Relaxed structures from a DFT study of P substituting for Ni at the Σ7 (321)[-111] symmetric tilt grain boundary in CsCl-type NiAl

They can include metastable forms and reference structures, such as a clean host or a free molecule. Learned potentials proposed many of the starting structures, and made any amorphous part.

A periodic cell (Al102Ni101P), relaxed in r2SCAN with the first 30 atoms held:
204
Lattice="8.267 -6.1864 0 6.6136 6.1864 0 0 0 26.4882" pbc="T T T"
Ni 4.889 -1.065 0.619
Ni 9.85 -1.065 0.619
Al 2.415 -1.02 0.623
Al 7.375 -1.02 0.623
Al 12.336 -1.02 0.623
Ni 6.543 5.121 0.619
Al 7.396 -4.945 1.087
Al 4.09 1.241 1.087
Al 9.05 1.241 1.087
Ni 1.607 1.285 1.193
Ni 6.567 1.285 1.193
Ni 11.527 1.285 1.193
Al 2.444 1.019 24.663
Al 7.404 1.019 24.663
Al 12.364 1.019 24.663
Ni 3.351 -1.249 24.97
Al 5.839 -1.201 24.968
Ni 8.311 -1.249 24.97
Al 10.8 -1.201 24.968
Ni 13.272 -1.249 24.97
Al 7.493 4.985 24.968
Ni 8.145 -5.233 25.117
Ni 4.839 0.953 25.117
Ni 9.799 0.953 25.117
Ni 6.596 -3.211 26.038
Al 9.125 -3.242 26.006
Al 5.818 2.944 26.006
Al 10.779 2.944 26.006
Ni 3.29 2.975 26.038
Ni 8.25 2.975 26.038
Ni 6.407 -2.786 2.045
Al 8.941 -2.75 2.122
Ni 11.378 -2.786 2.067
Al 3.974 -2.746 2.119
Al 5.632 3.436 2.132
Ni 8.069 3.399 2.053
Al 0.755 -0.511 2.791
Ni 3.25 -0.473 2.772
Al 5.714 -0.5 2.783
Ni 8.214 -0.467 2.755
Al 10.678 -0.509 2.784
Ni 13.173 -0.478 2.772
Ni 8.121 -4.524 3.504
Al 2.352 1.661 3.546
Ni 4.822 1.667 3.528
Al 7.311 1.67 3.543
Ni 9.783 1.668 3.502
Al 12.271 1.667 3.533
Ni 4.845 -2.294 4.324
Al 7.309 -2.295 4.269
Ni 9.809 -2.306 4.334
Al 12.281 -2.297 4.312
Ni 6.512 3.878 4.347
Al 8.97 3.888 4.3
Ni 6.507 -0.083 5.048
Al 8.979 -0.086 5.045
Ni 11.467 -0.08 5.047
Ni 1.551 -0.108 5.066
Al 4.026 -0.089 5.085
Al 13.944 -0.099 5.077
Ni 6.495 -4.07 5.816
Al 8.967 -4.098 5.809
Ni 3.189 2.106 5.845
Ni 8.145 2.119 5.838
Al 10.626 2.12 5.818
Al 5.664 2.11 5.861
Ni 8.147 -1.888 6.516
Ni 3.202 -1.883 6.591
Al 5.67 -1.851 6.579
Al 10.639 -1.862 6.592
Ni 4.837 4.319 6.611
Al 7.324 4.312 6.628
Al 2.341 0.323 7.34
Al 7.287 0.35 7.321
Ni 9.76 0.37 7.293
Al 12.253 0.352 7.32
Ni 8.122 -5.856 7.368
Ni 4.801 0.334 7.403
Ni 9.783 -3.665 8.091
Ni 4.837 -3.568 8.136
Al 7.31 -3.64 8.093
Al 4.011 2.541 8.133
Al 8.957 2.554 8.135
Ni 6.493 2.57 8.223
Al 8.948 -1.448 8.741
Ni 6.514 -1.452 8.828
Ni 11.481 -1.436 8.891
Ni 8.21 4.742 8.902
Al 5.684 4.786 8.917
Al 4.03 -1.409 8.954
Al 10.576 0.813 9.515
Al 8.911 -5.477 9.627
Ni 3.077 0.738 9.615
Ni 8.044 0.711 9.589
Ni 12.999 0.825 9.568
Al 5.605 0.708 9.659
Ni 8.162 -3.168 10.368
Al 10.662 -3.205 10.369
Ni 4.89 3.023 10.416
Ni 9.823 3.039 10.429
Al 5.663 -3.09 10.473
Al 7.326 3.143 10.508
Ni 9.786 -1.033 10.87
Al 12.373 -1.022 11.213
Al 7.294 -1.022 11.264
Al 2.424 -1.011 11.436
Al 7.311 -5.003 11.728
Al 8.934 1.216 11.698
Ni 1.529 1.237 11.751
Ni 11.406 1.17 11.761
Al 3.999 1.264 11.772
Ni 6.5 1.266 11.771
Ni 4.987 -0.926 11.943
Ni 6.617 5.201 11.99
Al 8.989 -2.893 12.678
Ni 6.595 -2.951 12.773
Al 4.045 -2.917 12.771
Ni 8.204 3.211 12.813
Al 5.536 3.257 12.84
P 10.186 -0.623 12.863
Ni 8.352 -5.062 13.874
Ni 5.033 1.032 13.902
Al 12.487 1.029 13.928
Al 2.569 1.091 13.889
Al 7.487 1.067 13.909
Ni 9.926 1.237 13.927
Al 5.924 -1.232 14.355
Al 7.564 4.989 14.354
Ni 3.422 -1.231 14.478
Ni 8.498 -1.221 14.509
Ni 13.434 -1.21 14.626
Al 11.076 -1.363 14.783
Ni 6.861 -3.367 15.341
Al 9.305 -3.408 15.402
Ni 3.58 2.706 15.445
Al 5.989 2.761 15.423
Ni 8.505 2.821 15.363
Al 10.968 2.799 15.428
Al 7.601 -5.621 16.107
Ni 1.795 0.515 16.056
Al 4.282 0.492 16.098
Ni 6.739 0.48 16.065
Al 9.243 0.542 16.14
Ni 11.73 0.54 16.144
Ni 5.168 -1.655 16.816
Al 2.67 -1.643 16.835
Ni 6.839 4.542 16.801
Al 7.625 -1.651 16.851
Ni 10.097 -1.673 16.918
Al 12.625 -1.668 16.92
Al 5.959 -3.856 17.624
Al 2.638 2.291 17.645
Al 7.599 2.31 17.605
Ni 8.423 -3.857 17.65
Ni 5.109 2.285 17.669
Ni 10.072 2.327 17.654
Al 0.979 0.106 18.372
Ni 3.458 0.092 18.369
Al 5.936 0.09 18.379
Ni 8.402 0.106 18.382
Al 10.894 0.109 18.408
Ni 13.388 0.123 18.379
Al 4.279 -2.095 19.146
Al 5.939 4.09 19.144
Ni 8.409 4.086 19.119
Ni 6.753 -2.106 19.157
Al 9.228 -2.097 19.181
Ni 11.709 -2.113 19.162
Al 7.555 -4.311 19.925
Ni 10.02 -4.312 19.914
Al 4.243 1.859 19.928
Ni 6.712 1.88 19.881
Al 9.204 1.874 19.916
Ni 11.676 1.894 19.906
Al 2.63 -0.345 20.622
Al 7.59 -0.337 20.632
Al 12.553 -0.336 20.628
Ni 5.126 -0.336 20.675
Ni 10.088 -0.321 20.689
Ni 6.774 5.865 20.663
Al 5.901 -2.545 21.43
Al 10.859 -2.548 21.432
Al 7.553 3.64 21.409
Ni 8.38 -2.586 21.48
Ni 5.07 3.602 21.455
Ni 10.035 3.603 21.466
Al 9.152 -4.787 22.247
Ni 6.633 -4.749 22.189
Ni 3.324 1.432 22.19
Al 5.847 1.406 22.235
Ni 8.286 1.441 22.176
Al 10.807 1.408 22.244
Ni 1.855 -0.777 22.856
Ni 6.815 -0.766 22.863
Ni 11.777 -0.767 22.862
Al 4.277 -0.715 22.894
Al 9.237 -0.709 22.9
Al 5.931 5.467 22.889
Al 7.489 -3.124 23.748
Ni 5.005 -3.024 23.676
Ni 9.962 -3.024 23.675
Al 4.184 3.064 23.741
Al 9.141 3.062 23.743
Ni 6.66 3.166 23.665

A periodic cell (Al102Ni101P), relaxed in r2SCAN with the first 30 atoms held:
204
Lattice="8.267 -6.1864 0 6.6136 6.1864 0 0 0 26.4882" pbc="T T T"
Ni 4.889 -1.065 0.619
Ni 9.85 -1.065 0.619
Al 2.415 -1.02 0.623
Al 7.375 -1.02 0.623
Al 12.336 -1.02 0.623
Ni 6.543 5.121 0.619
Al 7.396 -4.945 1.087
Al 4.09 1.241 1.087
Al 9.05 1.241 1.087
Ni 1.607 1.285 1.193
Ni 6.567 1.285 1.193
Ni 11.527 1.285 1.193
Al 2.444 1.019 24.663
Al 7.404 1.019 24.663
Al 12.364 1.019 24.663
Ni 3.351 -1.249 24.97
Al 5.839 -1.201 24.968
Ni 8.311 -1.249 24.97
Al 10.8 -1.201 24.968
Ni 13.272 -1.249 24.97
Al 7.493 4.985 24.968
Ni 8.145 -5.233 25.117
Ni 4.839 0.953 25.117
Ni 9.799 0.953 25.117
Ni 6.596 -3.211 26.038
Al 9.125 -3.242 26.006
Al 5.818 2.944 26.006
Al 10.779 2.944 26.006
Ni 3.29 2.975 26.038
Ni 8.25 2.975 26.038
Ni 6.43 -2.778 2.071
Ni 11.388 -2.779 2.058
Al 3.994 -2.742 2.133
Al 8.952 -2.741 2.132
Al 5.644 3.445 2.126
Ni 8.079 3.407 2.06
Al 0.764 -0.495 2.787
Ni 3.261 -0.462 2.763
Al 5.727 -0.5 2.792
Ni 8.222 -0.469 2.773
Al 10.686 -0.498 2.79
Ni 13.182 -0.463 2.769
Ni 8.142 -4.505 3.521
Al 2.365 1.68 3.542
Ni 4.834 1.68 3.512
Al 7.326 1.677 3.546
Ni 9.79 1.675 3.515
Al 12.286 1.676 3.551
Al 7.342 -2.279 4.318
Ni 9.842 -2.289 4.344
Al 12.299 -2.279 4.301
Ni 6.521 3.906 4.337
Al 8.989 3.906 4.296
Ni 4.874 -2.289 4.355
Ni 1.566 -0.065 5.052
Al 4.042 -0.073 5.06
Ni 6.527 -0.07 5.064
Al 9.004 -0.078 5.084
Ni 11.486 -0.082 5.066
Al 13.965 -0.067 5.079
Ni 3.214 2.14 5.832
Al 5.692 2.135 5.831
Ni 8.173 2.135 5.839
Al 10.647 2.115 5.831
Al 8.996 -4.05 5.852
Ni 6.521 -4.048 5.852
Ni 3.239 -1.859 6.572
Al 5.715 -1.834 6.631
Ni 8.186 -1.845 6.618
Al 10.664 -1.843 6.624
Ni 4.888 4.33 6.588
Al 7.36 4.356 6.59
Al 2.363 0.377 7.318
Ni 4.82 0.386 7.324
Al 7.32 0.369 7.336
Al 12.289 0.359 7.331
Ni 8.143 -5.815 7.38
Ni 9.797 0.355 7.388
Ni 4.857 -3.62 8.13
Al 7.348 -3.601 8.136
Al 4.041 2.587 8.132
Al 9.008 2.575 8.115
Ni 9.835 -3.572 8.191
Ni 6.532 2.638 8.152
Ni 8.236 4.77 8.83
Al 4.071 -1.395 8.86
Ni 11.568 -1.409 8.891
Al 5.737 4.818 8.934
Ni 6.58 -1.388 8.972
Al 9.031 -1.374 8.953
Al 5.655 0.821 9.534
Al 8.964 -5.444 9.62
Al 10.618 0.734 9.642
Ni 3.12 0.777 9.571
Ni 8.105 0.833 9.569
Ni 13.044 0.789 9.586
Ni 8.227 -3.161 10.408
Al 5.755 -3.146 10.409
Ni 9.873 3.044 10.389
Ni 4.939 3.099 10.42
Al 10.679 -2.996 10.482
Al 7.39 3.15 10.462
Ni 4.994 -0.963 11.098
Al 2.428 -0.989 11.256
Al 7.487 -1.009 11.394
Al 12.413 -0.972 11.409
Al 7.39 -4.969 11.732
Al 9.015 1.226 11.727
Ni 1.606 1.281 11.72
Al 4.042 1.333 11.668
Ni 6.534 1.256 11.685
Ni 11.515 1.295 11.755
Ni 6.725 5.248 11.927
Ni 10.035 -0.897 11.964
Al 4.085 -2.851 12.719
Ni 6.599 -2.964 12.791
Al 9.033 -2.924 12.762
Ni 11.549 -2.902 12.791
Ni 8.264 3.221 12.797
Al 5.735 3.256 12.759
P 4.571 -0.37 13.151
Ni 8.373 -5.158 13.87
Al 2.594 1.046 13.859
Al 7.464 0.998 13.875
Al 12.481 0.994 13.87
Ni 9.983 1.092 13.871
Ni 8.337 -1.27 14.432
Al 10.793 -1.231 14.373
Al 7.468 4.926 14.364
Ni 13.263 -1.348 14.461
Ni 3.272 -1.397 14.61
Al 5.986 -1.349 14.662
Ni 6.83 -3.481 15.344
Al 9.25 -3.457 15.389
Al 5.903 2.702 15.398
Ni 8.411 2.742 15.362
Al 10.892 2.712 15.411
Ni 3.473 2.763 15.366
Ni 1.771 0.461 16.019
Ni 11.657 0.467 16.034
Al 4.254 0.505 16.073
Ni 6.749 0.506 16.12
Al 9.195 0.492 16.062
Al 14.154 0.465 16.052
Ni 10.062 -1.686 16.792
Al 12.526 -1.684 16.827
Ni 6.743 4.489 16.795
Al 2.583 -1.704 16.897
Ni 5.073 -1.686 16.862
Al 7.585 -1.699 16.854
Al 5.902 -3.92 17.597
Ni 8.369 -3.917 17.617
Al 2.587 2.276 17.594
Ni 5.052 2.284 17.631
Al 7.553 2.29 17.624
Ni 10.023 2.274 17.655
Al 0.93 0.066 18.348
Ni 8.384 0.07 18.337
Ni 13.334 0.065 18.335
Ni 3.402 0.079 18.358
Al 5.891 0.073 18.384
Al 10.858 0.065 18.352
Ni 6.704 -2.142 19.131
Al 9.198 -2.131 19.124
Ni 11.679 -2.14 19.127
Al 5.89 4.063 19.13
Al 4.232 -2.126 19.155
Ni 8.361 4.048 19.163
Al 7.52 -4.35 19.895
Ni 9.99 -4.334 19.872
Al 4.211 1.842 19.907
Al 9.169 1.838 19.916
Ni 11.642 1.849 19.887
Ni 6.675 1.865 19.893
Al 2.603 -0.359 20.619
Al 7.562 -0.364 20.609
Ni 10.05 -0.35 20.645
Al 12.523 -0.365 20.606
Ni 5.1 -0.344 20.677
Ni 6.752 5.833 20.658
Al 5.876 -2.57 21.412
Ni 8.352 -2.61 21.441
Al 10.832 -2.569 21.404
Al 7.526 3.617 21.424
Ni 5.045 3.582 21.456
Ni 10.01 3.577 21.462
Ni 6.617 -4.77 22.172
Al 9.138 -4.797 22.227
Ni 3.311 1.421 22.177
Al 5.829 1.389 22.24
Ni 8.269 1.415 22.186
Al 10.789 1.381 22.235
Ni 11.764 -0.791 22.849
Ni 1.841 -0.784 22.855
Ni 6.803 -0.788 22.852
Al 4.263 -0.733 22.889
Al 9.223 -0.742 22.878
Al 5.917 5.455 22.884
Al 7.483 -3.13 23.735
Ni 4.995 -3.032 23.666
Ni 9.958 -3.032 23.665
Al 4.173 3.057 23.739
Al 9.135 3.056 23.741
Ni 6.648 3.154 23.672

A slab (Al102Ni101P), relaxed in r2SCAN with the first 30 atoms held:
204
Lattice="8.267 -6.1864 0 6.6136 6.1864 0 0 0 38.38" pbc="T T F"
Al 2.469 1.008 17.353
Al 7.429 1.008 17.353
Al 12.389 1.008 17.353
Ni 3.372 -1.266 17.664
Ni 8.333 -1.266 17.664
Ni 13.293 -1.266 17.664
Al 5.861 -1.213 17.665
Al 10.822 -1.213 17.665
Al 7.515 4.973 17.665
Ni 8.164 -5.253 17.869
Ni 4.858 0.933 17.869
Ni 9.818 0.933 17.869
Al 9.157 -3.253 18.703
Ni 6.627 -3.219 18.742
Al 5.85 2.933 18.703
Al 10.81 2.933 18.703
Ni 3.32 2.967 18.742
Ni 8.281 2.967 18.742
Ni 4.914 -1.077 19.807
Ni 9.875 -1.077 19.807
Al 2.439 -1.022 19.806
Al 7.399 -1.022 19.806
Al 12.36 -1.022 19.806
Ni 6.568 5.109 19.807
Al 7.417 -4.951 20.29
Al 4.11 1.235 20.29
Al 9.071 1.235 20.29
Ni 1.628 1.28 20.394
Ni 6.588 1.28 20.394
Ni 11.548 1.28 20.394
Al 2.546 0.943 6.487
Al 7.506 0.943 6.487
Al 12.467 0.943 6.487
Ni 8.288 -5.304 6.646
Ni 4.981 0.883 6.646
Ni 9.941 0.883 6.646
Al 5.888 -1.257 7.114
Al 10.849 -1.257 7.114
Al 7.542 4.929 7.114
Ni 3.403 -1.179 7.311
Ni 8.363 -1.179 7.311
Ni 13.324 -1.179 7.311
Al 9.189 -3.422 7.82
Al 5.883 2.765 7.82
Al 10.843 2.765 7.82
Ni 6.74 -3.413 7.937
Ni 3.433 2.773 7.937
Ni 8.393 2.773 7.937
Al 4.208 0.54 8.791
Al 9.169 0.541 8.791
Al 14.129 0.54 8.791
Ni 1.72 0.553 8.775
Ni 6.68 0.553 8.775
Ni 11.64 0.553 8.775
Al 2.571 -1.677 9.488
Ni 5.059 -1.708 9.463
Al 7.531 -1.677 9.488
Ni 10.02 -1.708 9.463
Al 12.491 -1.677 9.488
Ni 6.713 4.479 9.463
Al 5.896 -3.88 10.235
Al 2.589 2.306 10.235
Al 7.549 2.306 10.235
Ni 8.39 -3.879 10.257
Ni 5.084 2.307 10.257
Ni 10.044 2.308 10.257
Al 0.907 0.08 11.031
Ni 3.385 0.081 11.031
Al 5.867 0.08 11.031
Ni 8.345 0.081 11.031
Al 10.828 0.08 11.031
Ni 13.305 0.081 11.031
Al 4.228 -2.114 11.799
Ni 6.705 -2.129 11.773
Al 9.189 -2.114 11.798
Ni 11.665 -2.129 11.772
Al 5.882 4.072 11.799
Ni 8.358 4.058 11.772
Ni 9.999 -4.316 12.544
Ni 6.692 1.87 12.544
Ni 11.652 1.871 12.544
Al 7.527 -4.33 12.553
Al 4.22 1.856 12.554
Al 9.18 1.857 12.553
Al 2.592 -0.36 13.29
Al 7.552 -0.36 13.29
Al 12.512 -0.36 13.29
Ni 5.08 -0.336 13.335
Ni 10.04 -0.336 13.335
Ni 6.733 5.85 13.336
Al 5.884 -2.558 14.078
Ni 8.364 -2.602 14.127
Al 10.845 -2.558 14.078
Ni 5.058 3.585 14.127
Al 7.538 3.629 14.078
Ni 10.018 3.585 14.128
Ni 6.634 -4.76 14.834
Ni 3.327 1.427 14.835
Ni 8.287 1.426 14.834
Al 9.156 -4.796 14.897
Al 5.849 1.391 14.897
Al 10.81 1.391 14.897
Ni 1.854 -0.791 15.54
Ni 6.814 -0.79 15.54
Ni 11.774 -0.79 15.54
Al 4.277 -0.73 15.575
Al 9.237 -0.729 15.575
Al 5.93 5.457 15.575
Ni 5.026 -3.038 16.346
Ni 9.986 -3.038 16.346
Ni 6.68 3.148 16.346
Al 7.508 -3.149 16.428
Al 4.201 3.037 16.428
Al 9.161 3.037 16.428
Al 4.005 -2.75 21.328
Ni 6.444 -2.78 21.258
Ni 11.405 -2.779 21.261
Al 8.965 -2.749 21.326
Al 5.662 3.438 21.33
Ni 8.101 3.407 21.261
Al 0.782 -0.502 21.995
Ni 3.279 -0.478 21.968
Al 5.744 -0.502 21.992
Ni 8.238 -0.476 21.97
Al 10.703 -0.499 21.99
Ni 13.2 -0.476 21.963
Ni 8.151 -4.513 22.728
Ni 4.844 1.672 22.724
Ni 9.803 1.675 22.733
Al 12.299 1.671 22.75
Al 2.378 1.67 22.75
Al 7.338 1.672 22.755
Ni 4.888 -2.288 23.543
Al 7.351 -2.284 23.515
Ni 9.848 -2.28 23.538
Al 12.31 -2.285 23.517
Al 9.002 3.903 23.52
Ni 6.533 3.906 23.554
Ni 1.584 -0.079 24.293
Al 4.056 -0.08 24.293
Ni 6.543 -0.085 24.287
Al 9.016 -0.077 24.3
Ni 11.499 -0.079 24.277
Al 13.974 -0.077 24.292
Ni 6.52 -4.058 25.044
Al 8.998 -4.058 25.039
Ni 3.209 2.12 25.049
Al 5.688 2.119 25.037
Al 10.648 2.122 25.046
Ni 8.175 2.128 25.053
Ni 3.224 -1.84 25.823
Al 5.702 -1.848 25.832
Ni 8.185 -1.846 25.826
Al 10.661 -1.842 25.818
Ni 4.879 4.335 25.829
Al 7.363 4.348 25.837
Ni 8.174 -5.809 26.592
Al 2.387 0.369 26.596
Ni 4.86 0.352 26.599
Al 7.347 0.36 26.581
Ni 9.82 0.362 26.624
Al 12.312 0.374 26.574
Al 7.324 -3.615 27.33
Ni 9.798 -3.599 27.342
Al 4.027 2.56 27.336
Ni 6.506 2.561 27.328
Al 8.991 2.578 27.342
Ni 11.45 2.565 27.338
Ni 6.541 -1.397 28.133
Ni 11.534 -1.39 28.074
Al 5.723 4.796 28.123
Al 4.045 -1.41 28.157
Al 9.02 -1.386 28.174
Ni 8.2 4.8 28.155
Al 9.004 -5.373 28.885
Ni 3.216 0.785 28.904
Al 5.674 0.819 28.88
Ni 8.162 0.813 28.875
Al 10.644 0.772 28.922
Ni 13.138 0.794 28.9
Al 5.647 -3.181 29.596
Ni 8.119 -3.187 29.589
Al 10.641 -3.12 29.583
Ni 4.829 3.05 29.601
Al 7.316 3.031 29.579
Ni 9.788 2.972 29.634
Ni 4.878 -0.91 30.439
Ni 6.574 5.264 30.437
Al 7.312 -0.93 30.468
Al 12.347 -0.939 30.453
Al 2.391 -0.916 30.581
Ni 6.547 1.296 31.054
Ni 1.571 1.383 31.058
Ni 11.495 1.251 31.181
Al 7.372 -4.96 31.263
Al 9.011 1.13 31.271
Al 4.047 1.275 31.26
Ni 6.498 -2.788 31.709
Ni 8.146 3.324 31.714
Ni 11.415 -2.695 31.773
Al 9.001 -2.619 31.821
Al 4.046 -2.743 31.88
Al 5.704 3.434 31.879
P 10.628 -0.629 32.206

A slab (Al102Ni101P), relaxed in r2SCAN with the first 30 atoms held:
204
Lattice="8.267 -6.1864 0 6.6136 6.1864 0 0 0 38.38" pbc="T T F"
Al 2.469 1.008 17.353
Al 7.429 1.008 17.353
Al 12.389 1.008 17.353
Ni 3.372 -1.266 17.664
Ni 8.333 -1.266 17.664
Ni 13.293 -1.266 17.664
Al 5.861 -1.213 17.665
Al 10.822 -1.213 17.665
Al 7.515 4.973 17.665
Ni 8.164 -5.253 17.869
Ni 4.858 0.933 17.869
Ni 9.818 0.933 17.869
Al 9.157 -3.253 18.703
Ni 6.627 -3.219 18.742
Al 5.85 2.933 18.703
Al 10.81 2.933 18.703
Ni 3.32 2.967 18.742
Ni 8.281 2.967 18.742
Ni 4.914 -1.077 19.807
Ni 9.875 -1.077 19.807
Al 2.439 -1.022 19.806
Al 7.399 -1.022 19.806
Al 12.36 -1.022 19.806
Ni 6.568 5.109 19.807
Al 7.417 -4.951 20.29
Al 4.11 1.235 20.29
Al 9.071 1.235 20.29
Ni 1.628 1.28 20.394
Ni 6.588 1.28 20.394
Ni 11.548 1.28 20.394
P 4.71 0.604 6.15
Al 2.371 0.987 6.436
Al 7.507 0.907 6.511
Al 12.431 0.924 6.486
Ni 8.229 -5.3 6.638
Ni 9.94 0.883 6.638
Al 10.829 -1.264 7.111
Al 7.503 4.926 7.106
Al 5.923 -1.286 7.198
Ni 3.423 -1.137 7.243
Ni 8.336 -1.16 7.339
Ni 13.303 -1.199 7.328
Al 9.159 -3.407 7.83
Al 5.844 2.73 7.847
Al 10.806 2.775 7.828
Ni 8.311 2.747 7.887
Ni 6.721 -3.448 7.957
Ni 3.394 2.791 7.97
Al 4.254 0.561 8.703
Al 14.131 0.532 8.8
Ni 1.761 0.568 8.752
Al 9.183 0.555 8.803
Ni 11.632 0.566 8.781
Ni 6.745 0.537 8.852
Al 2.566 -1.679 9.434
Ni 5.049 -1.691 9.472
Al 7.523 -1.691 9.521
Ni 9.98 -1.673 9.478
Al 12.476 -1.67 9.494
Ni 6.715 4.493 9.469
Al 5.884 -3.879 10.248
Al 2.58 2.313 10.23
Ni 5.074 2.29 10.227
Al 7.55 2.323 10.243
Ni 8.381 -3.882 10.266
Ni 10.035 2.322 10.252
Al 0.914 0.083 11.02
Ni 3.389 0.077 10.987
Al 5.864 0.076 11.04
Ni 8.356 0.088 11.048
Al 10.833 0.092 11.04
Ni 13.31 0.082 11.043
Al 4.223 -2.114 11.798
Ni 6.698 -2.136 11.797
Al 9.185 -2.115 11.806
Ni 11.662 -2.13 11.765
Al 5.877 4.066 11.791
Ni 8.362 4.069 11.757
Ni 10 -4.318 12.534
Al 4.218 1.857 12.541
Ni 6.689 1.867 12.537
Al 7.526 -4.334 12.562
Al 9.179 1.869 12.557
Ni 11.653 1.874 12.563
Al 2.593 -0.355 13.274
Al 7.548 -0.357 13.299
Al 12.507 -0.363 13.292
Ni 5.075 -0.338 13.333
Ni 10.027 -0.328 13.325
Ni 6.733 5.846 13.329
Al 5.882 -2.556 14.091
Ni 8.357 -2.602 14.126
Al 10.842 -2.554 14.073
Ni 5.057 3.586 14.13
Al 7.537 3.629 14.07
Ni 10.019 3.592 14.128
Ni 6.632 -4.763 14.844
Ni 3.327 1.429 14.819
Ni 8.284 1.431 14.836
Al 9.158 -4.795 14.893
Al 5.848 1.394 14.892
Al 10.805 1.391 14.899
Ni 1.853 -0.791 15.532
Ni 6.814 -0.783 15.547
Ni 11.775 -0.788 15.543
Al 4.274 -0.722 15.576
Al 9.236 -0.73 15.573
Al 5.932 5.456 15.573
Ni 5.023 -3.038 16.349
Ni 9.986 -3.037 16.343
Ni 6.678 3.15 16.345
Al 7.509 -3.147 16.429
Al 4.199 3.036 16.426
Al 9.158 3.039 16.428
Al 4.009 -2.751 21.327
Ni 6.447 -2.78 21.261
Al 8.969 -2.751 21.327
Ni 11.407 -2.78 21.26
Al 5.662 3.436 21.327
Ni 8.1 3.407 21.261
Al 0.785 -0.502 21.992
Ni 3.281 -0.479 21.967
Al 5.745 -0.503 21.992
Ni 8.241 -0.479 21.967
Al 10.706 -0.503 21.992
Ni 13.201 -0.479 21.967
Ni 8.153 -4.515 22.727
Ni 4.847 1.671 22.727
Ni 9.807 1.671 22.727
Al 2.382 1.668 22.752
Al 7.342 1.668 22.752
Al 12.302 1.668 22.752
Ni 4.891 -2.286 23.544
Al 7.354 -2.288 23.516
Ni 9.851 -2.287 23.544
Al 12.314 -2.288 23.516
Ni 6.545 3.9 23.543
Al 9.008 3.898 23.516
Ni 1.59 -0.088 24.286
Al 4.061 -0.08 24.293
Ni 6.55 -0.087 24.286
Al 9.021 -0.08 24.293
Ni 11.51 -0.088 24.286
Al 13.981 -0.08 24.293
Al 9 -4.068 25.035
Al 5.694 2.118 25.035
Al 10.654 2.118 25.035
Ni 6.523 -4.063 25.052
Ni 3.217 2.123 25.052
Ni 8.177 2.123 25.052
Ni 3.231 -1.85 25.814
Al 5.712 -1.847 25.832
Ni 8.192 -1.85 25.815
Al 10.672 -1.847 25.832
Ni 4.885 4.337 25.814
Al 7.365 4.34 25.832
Ni 8.176 -5.825 26.602
Al 2.396 0.36 26.588
Ni 4.869 0.362 26.603
Al 7.356 0.36 26.588
Ni 9.83 0.362 26.602
Al 12.317 0.36 26.588
Ni 4.846 -3.622 27.324
Al 7.337 -3.621 27.339
Ni 9.806 -3.622 27.324
Al 4.03 2.565 27.34
Ni 6.499 2.565 27.324
Al 8.99 2.565 27.34
Al 4.061 -1.402 28.136
Ni 6.554 -1.397 28.135
Al 9.022 -1.402 28.136
Ni 11.514 -1.397 28.136
Al 5.715 4.785 28.136
Ni 8.207 4.789 28.135
Al 9.004 -5.382 28.884
Ni 3.229 0.773 28.905
Al 5.698 0.804 28.884
Ni 8.189 0.772 28.906
Al 10.658 0.804 28.884
Ni 13.149 0.773 28.905
Al 5.677 -3.171 29.576
Ni 8.151 -3.157 29.598
Al 10.638 -3.171 29.576
Ni 4.844 3.03 29.598
Al 7.331 3.015 29.576
Ni 9.804 3.03 29.598
Ni 4.91 -0.94 30.438
Ni 9.87 -0.94 30.438
Ni 6.563 5.247 30.438
Al 2.399 -0.943 30.557
Al 7.36 -0.943 30.557
Al 12.32 -0.943 30.557
Ni 1.573 1.298 31.058
Ni 6.533 1.298 31.058
Ni 11.493 1.298 31.058
Al 7.365 -4.97 31.259
Al 4.059 1.216 31.259
Al 9.019 1.216 31.259
Ni 6.456 -2.831 31.722
Ni 11.416 -2.831 31.722
Ni 8.109 3.356 31.722
Al 4.022 -2.768 31.887
Al 8.982 -2.768 31.887
Al 5.675 3.419 31.887
